Relaxed crystal structures

CeZr3 (Pm-3m), relaxed in PBE:
{"group": "Pm-3m", "cell": {"a": 4.607}, "sites": [["Ce", "1a", 0, 0, 0], ["Zr", "3c", 0, 0.5, 0.5]]}

Sc3Ir (Pm-3m), relaxed in PBE:
{"group": "Pm-3m", "cell": {"a": 4.285}, "sites": [["Ir", "1a", 0, 0, 0], ["Sc", "3c", 0, 0.5, 0.5]]}
